Relaxed structures: Ibam SiSe2(010) on F-43m CdS(110)

2 cells of SiSe2(010) on 3 of CdS(110), with [001] along [001]; the film is strained by +3.5% and +0.2% in the plane and −2.2% along its normal. The learned potential PET-MAD placed the film on the substrate, for up to three pairs of terminations. DFT then relaxed up to 6 Å on each side of the interface, with the rest of the substrate held and the rest of the film rigid, and the same atoms of each slab alone.

The interface (33 Cd, 33 S, 32 Se and 16 Si atoms), relaxed in r2SCAN+rVV10:
114
Lattice="0 5.862 0 -12.4352 0 0 0 0 53.76" pbc="T T F"
S -10.355 1.59 6.696
S -6.21 1.59 6.696
S -2.065 1.59 6.696
Cd -12.429 0.443 7.344
Cd -8.283 0.443 7.344
Cd -4.138 0.443 7.344
Cd -10.358 2.965 8.793
Cd -6.213 2.965 8.793
Cd -2.067 2.965 8.793
S -12.43 4.418 8.962
S -8.285 4.418 8.962
S -4.14 4.418 8.962
S -10.359 1.511 10.933
S -6.214 1.511 10.933
S -2.069 1.511 10.933
Cd -12.432 0.048 11.027
Cd -8.287 0.048 11.027
Cd -4.142 0.048 11.027
Cd -10.363 2.931 13.037
Cd -6.218 2.931 13.037
Cd -2.072 2.931 13.037
S -8.29 4.396 13.037
S -4.145 4.396 13.037
S 0 4.396 13.037
Cd -8.29 0 15.11
Cd -4.145 0 15.11
Cd 0 0 15.11
S -10.363 1.466 15.11
S -6.218 1.466 15.11
S -2.072 1.466 15.11
Cd -10.363 2.931 17.182
Cd -6.218 2.931 17.182
Cd -2.072 2.931 17.182
S -8.29 4.396 17.182
S -4.145 4.396 17.182
S 0 4.396 17.182
Cd -8.29 0 19.255
Cd -4.145 0 19.255
Cd 0 0 19.255
S -10.363 1.466 19.255
S -6.218 1.466 19.255
S -2.072 1.466 19.255
Cd -10.363 2.931 21.328
Cd -6.218 2.931 21.328
Cd -2.072 2.931 21.328
S -8.29 4.396 21.328
S -4.145 4.396 21.328
S 0 4.396 21.328
Cd -12.418 0.044 23.344
Cd -8.29 0.003 23.386
Cd -4.161 0.026 23.363
S -10.346 1.492 23.412
S -6.227 1.496 23.422
S -2.08 1.478 23.402
S -12.421 4.354 25.363
Cd -6.215 2.951 25.529
Cd -2.102 2.975 25.472
S -8.294 4.402 25.475
S -4.158 4.453 25.464
Cd -10.341 2.897 25.562
Cd -0.058 0.298 27.045
Cd -8.25 0.332 27.226
Cd -4.13 0.412 27.186
S -10.41 1.456 27.613
S -2.034 1.65 27.601
S -6.211 1.647 27.671
Se -2.039 4.599 29.413
Se -7.277 5.532 30.364
Se -9.722 2.663 30.589
Se -4.18 1.675 30.724
Si -2.471 0.234 31.108
Si -2.478 3.12 31.123
Se -0.783 1.676 31.632
Si -8.399 1.183 31.689
Si -8.399 4.082 31.746
Se -7.035 2.615 32.842
Se -3.016 4.623 32.754
Se -9.586 5.582 32.986
Se -10.105 2.385 35.191
Se -3.888 2.385 35.191
Se -6.455 5.295 35.194
Se -0.237 5.295 35.194
Si -11.389 0.909 36.373
Si -5.171 0.909 36.373
Si -11.388 3.838 36.393
Si -5.171 3.838 36.393
Se -6.452 2.364 37.575
Se -0.235 2.364 37.575
Se -10.107 5.317 37.573
Se -3.889 5.317 37.573
Se -9.564 2.364 39.911
Se -3.346 2.364 39.911
Se -6.996 5.316 39.908
Se -0.779 5.316 39.908
Si -8.28 0.907 41.109
Si -2.062 0.907 41.109
Si -8.28 3.84 41.089
Si -2.063 3.84 41.089
Se -6.998 2.386 42.289
Se -0.781 2.386 42.289
Se -9.561 5.295 42.291
Se -3.343 5.295 42.291
Se -10.11 2.366 44.648
Se -3.893 2.366 44.648
Se -6.447 5.299 44.649
Se -0.23 5.299 44.649
Si -11.389 0.903 45.844
Si -5.172 0.903 45.844
Si -11.386 3.832 45.843
Si -5.168 3.832 45.843
Se -6.429 2.37 47.054
Se -0.211 2.37 47.054
Se -10.13 5.3 47.052
Se -3.912 5.3 47.052

The strained slab of Ibam SiSe2(010) alone (32 Se and 16 Si atoms), relaxed in r2SCAN+rVV10:
48
Lattice="0 5.862 0 -12.4352 0 0 0 0 30.24" pbc="T T F"
Se -9.564 2.37 6.829
Se -3.308 2.361 6.81
Se -7.048 5.302 6.799
Se -0.791 5.291 6.822
Si -8.292 0.905 8.023
Si -2.055 0.894 8.025
Si -8.291 3.833 8.023
Si -2.054 3.823 8.025
Se -6.999 2.369 9.204
Se -0.781 2.358 9.225
Se -9.553 5.3 9.234
Se -3.336 5.29 9.215
Se -10.103 2.381 11.578
Se -3.886 2.381 11.578
Se -6.453 5.292 11.581
Se -0.235 5.292 11.581
Si -11.387 0.906 12.76
Si -5.17 0.906 12.76
Si -11.386 3.835 12.78
Si -5.169 3.835 12.78
Se -6.45 2.361 13.962
Se -0.233 2.361 13.962
Se -10.105 5.314 13.96
Se -3.887 5.314 13.96
Se -9.562 2.36 16.298
Se -3.344 2.36 16.298
Se -6.995 5.312 16.295
Se -0.777 5.312 16.295
Si -8.278 0.904 17.496
Si -2.06 0.904 17.496
Si -8.278 3.837 17.476
Si -2.061 3.837 17.476
Se -6.996 2.383 18.676
Se -0.779 2.383 18.676
Se -9.559 5.292 18.679
Se -3.342 5.292 18.679
Se -10.108 2.363 21.035
Se -3.891 2.363 21.035
Se -6.445 5.296 21.036
Se -0.228 5.296 21.036
Si -11.387 0.9 22.231
Si -5.17 0.9 22.231
Si -11.384 3.829 22.23
Si -5.167 3.829 22.23
Se -6.427 2.367 23.441
Se -0.209 2.367 23.441
Se -10.128 5.297 23.439
Se -3.91 5.297 23.439
